Relaxed surfaces of NiTeO3 (R-3)

Miller indices refer to the conventional cell with roughly a = 5.1 Å, c = 19.8 Å. A slab's termination, or an adsorbate's site, needn't be the most stable one. Unless it was free, the lattice is the bulk crystal's, which may come from another functional.

A (0001) slab (8 Ni, 24 O and 8 Te atoms), relaxed in r2SCAN:
40
Lattice="5.0652 0 0 0.0002 8.7695 0 0 0 25.0505" pbc="T T F"
Te 0.002 0.016 7.137
Te 2.535 4.401 7.137
O 1.697 0.016 7.951
O 4.22 1.484 7.953
O 1.688 2.933 7.952
O 4.23 4.401 7.951
O 1.688 5.868 7.953
O 4.22 7.318 7.952
Ni 2.535 1.478 9.112
Ni 0.003 2.94 9.111
Ni 0.003 5.863 9.112
Ni 2.536 7.324 9.111
O 3.373 0.016 10.271
O 0.85 1.485 10.269
O 3.384 2.933 10.269
O 0.84 4.401 10.271
O 3.383 5.869 10.269
O 0.851 7.318 10.269
Te 0.003 0.016 11.087
Te 2.536 4.401 11.087
Te 5.059 2.92 13.963
Te 2.526 7.305 13.963
O 1.678 0.003 14.782
O 4.212 1.451 14.781
O 1.689 2.92 14.78
O 4.211 4.388 14.782
O 1.679 5.836 14.781
O 4.222 7.305 14.78
Ni 2.527 1.458 15.939
Ni 2.527 4.381 15.94
Ni 5.06 5.843 15.939
Ni 5.059 8.766 15.94
O 3.375 0.002 17.098
O 0.842 1.452 17.098
O 3.365 2.919 17.099
O 0.842 4.387 17.098
O 3.375 5.837 17.098
O 0.833 7.304 17.099
Te 5.06 2.92 17.913
Te 2.528 7.304 17.913

A (0001) slab with OH added as an adsorbate (1 H, 8 Ni, 25 O and 8 Te atoms, net moment 1 μB), relaxed in r2SCAN with the first 22 atoms held:
42
Lattice="5.0652 0 0 0.0002 8.7695 0 0 0 25.0505" pbc="T T F"
Te 0.002 0.016 5.887
Te 2.535 4.401 5.887
O 1.697 0.016 6.701
O 4.22 1.484 6.703
O 1.688 2.933 6.702
O 4.23 4.401 6.701
O 1.688 5.868 6.703
O 4.22 7.318 6.702
Ni 2.535 1.478 7.862
Ni 0.003 2.94 7.861
Ni 0.003 5.863 7.862
Ni 2.536 7.324 7.861
O 3.373 0.016 9.021
O 0.85 1.485 9.019
O 3.384 2.933 9.019
O 0.84 4.401 9.021
O 3.383 5.869 9.019
O 0.851 7.318 9.019
Te 0.003 0.016 9.837
Te 2.536 4.401 9.837
Te 5.059 2.92 12.713
Te 2.526 7.305 12.713
O 1.714 0.04 13.549
O 4.183 1.43 13.51
O 1.714 2.908 13.466
O 4.221 4.405 13.49
O 1.702 5.838 13.542
O 4.239 7.303 13.493
Ni 2.558 1.464 14.653
Ni 2.56 4.339 14.705
Ni 0.003 5.829 14.689
Ni 0 8.762 14.677
O 3.327 2.822 15.649
O 0.899 1.446 15.736
O 0.853 4.36 15.788
O 3.381 5.837 15.823
O 0.846 7.303 15.829
O 3.385 8.769 15.805
Te 2.54 7.304 16.651
Te 0.221 2.889 16.777
H 2.534 2.775 17.244
O 1.813 2.834 17.91

A (0001) slab with OH added as an adsorbate (1 H, 8 Ni, 25 O and 8 Te atoms, net moment 1 μB), relaxed in r2SCAN with the first 22 atoms held:
42
Lattice="5.0652 0 0 0.0002 8.7695 0 0 0 25.0505" pbc="T T F"
Te 0.002 0.016 5.887
Te 2.535 4.401 5.887
O 1.697 0.016 6.701
O 4.22 1.484 6.703
O 1.688 2.933 6.702
O 4.23 4.401 6.701
O 1.688 5.868 6.703
O 4.22 7.318 6.702
Ni 2.535 1.478 7.862
Ni 0.003 2.94 7.861
Ni 0.003 5.863 7.862
Ni 2.536 7.324 7.861
O 3.373 0.016 9.021
O 0.85 1.485 9.019
O 3.384 2.933 9.019
O 0.84 4.401 9.021
O 3.383 5.869 9.019
O 0.851 7.318 9.019
Te 0.003 0.016 9.837
Te 2.536 4.401 9.837
Te 5.059 2.92 12.713
Te 2.526 7.305 12.713
O 1.676 0.006 13.533
O 4.211 1.459 13.543
O 4.208 4.393 13.502
O 1.636 5.825 13.483
O 4.253 7.321 13.468
O 1.685 2.938 13.554
Ni 2.519 1.45 14.696
Ni 2.532 4.409 14.688
Ni 5.056 5.856 14.703
Ni 5.049 8.752 14.708
O 3.369 5.867 15.525
O 3.343 2.944 15.826
O 0.837 4.411 15.835
O 0.85 7.301 15.83
O 3.363 8.763 15.824
O 0.806 1.501 15.86
Te 5.02 2.973 16.672
Te 2.467 7.422 16.815
H 1.289 0.642 17.406
O 1.686 8.765 18.018

A (0001) slab (8 Ni, 24 O and 8 Te atoms), relaxed in HSE06+D4 with the first 22 atoms held:
40
Lattice="5.0652 0 0 0.0002 8.7695 0 0 0 25.0505" pbc="T T F"
Te 0.002 0.016 5.887
Te 2.535 4.401 5.887
O 1.697 0.016 6.701
O 4.22 1.484 6.703
O 1.688 2.933 6.702
O 4.23 4.401 6.701
O 1.688 5.868 6.703
O 4.22 7.318 6.702
Ni 2.535 1.478 7.862
Ni 0.003 2.94 7.861
Ni 0.003 5.863 7.862
Ni 2.536 7.324 7.861
O 3.373 0.016 9.021
O 0.85 1.485 9.019
O 3.384 2.933 9.019
O 0.84 4.401 9.021
O 3.383 5.869 9.019
O 0.851 7.318 9.019
Te 0.003 0.016 9.837
Te 2.536 4.401 9.837
Te 5.059 2.92 12.713
Te 2.526 7.305 12.713
O 4.219 1.465 13.517
O 1.675 2.921 13.514
O 4.218 4.375 13.516
O 1.687 5.85 13.517
O 4.208 7.305 13.514
O 1.686 8.76 13.516
Ni 2.527 1.459 14.682
Ni 2.527 4.381 14.684
Ni 5.06 5.844 14.682
Ni 5.06 8.766 14.684
O 0.835 1.467 15.851
O 3.382 2.92 15.853
O 0.834 4.374 15.851
O 3.367 5.852 15.851
O 0.849 7.305 15.853
O 3.367 8.759 15.851
Te 5.06 2.92 16.655
Te 2.528 7.305 16.655

A (0001) slab with OH added as an adsorbate (1 H, 8 Ni, 25 O and 8 Te atoms, net moment 1 μB), relaxed in HSE06+D4 with the first 22 atoms held:
42
Lattice="5.0652 0 0 0.0002 8.7695 0 0 0 25.0505" pbc="T T F"
Te 0.002 0.016 5.887
Te 2.535 4.401 5.887
O 1.697 0.016 6.701
O 4.22 1.484 6.703
O 1.688 2.933 6.702
O 4.23 4.401 6.701
O 1.688 5.868 6.703
O 4.22 7.318 6.702
Ni 2.535 1.478 7.862
Ni 0.003 2.94 7.861
Ni 0.003 5.863 7.862
Ni 2.536 7.324 7.861
O 3.373 0.016 9.021
O 0.85 1.485 9.019
O 3.384 2.933 9.019
O 0.84 4.401 9.021
O 3.383 5.869 9.019
O 0.851 7.318 9.019
Te 0.003 0.016 9.837
Te 2.536 4.401 9.837
Te 5.059 2.92 12.713
Te 2.526 7.305 12.713
O 4.21 1.466 13.509
O 1.674 2.924 13.521
O 4.209 4.368 13.514
O 1.695 5.843 13.513
O 4.213 7.309 13.498
O 1.68 8.761 13.512
Ni 2.521 1.457 14.68
Ni 2.544 4.394 14.702
Ni 5.056 5.85 14.677
Ni 5.049 8.76 14.686
O 0.817 1.468 15.83
O 0.826 4.384 15.809
O 3.362 5.857 15.847
O 3.357 8.746 15.84
O 3.362 2.872 15.866
O 0.85 7.307 15.853
Te 0.088 2.937 16.685
Te 2.522 7.303 16.672
H 2.297 2.88 17.514
O 1.501 2.924 18.081
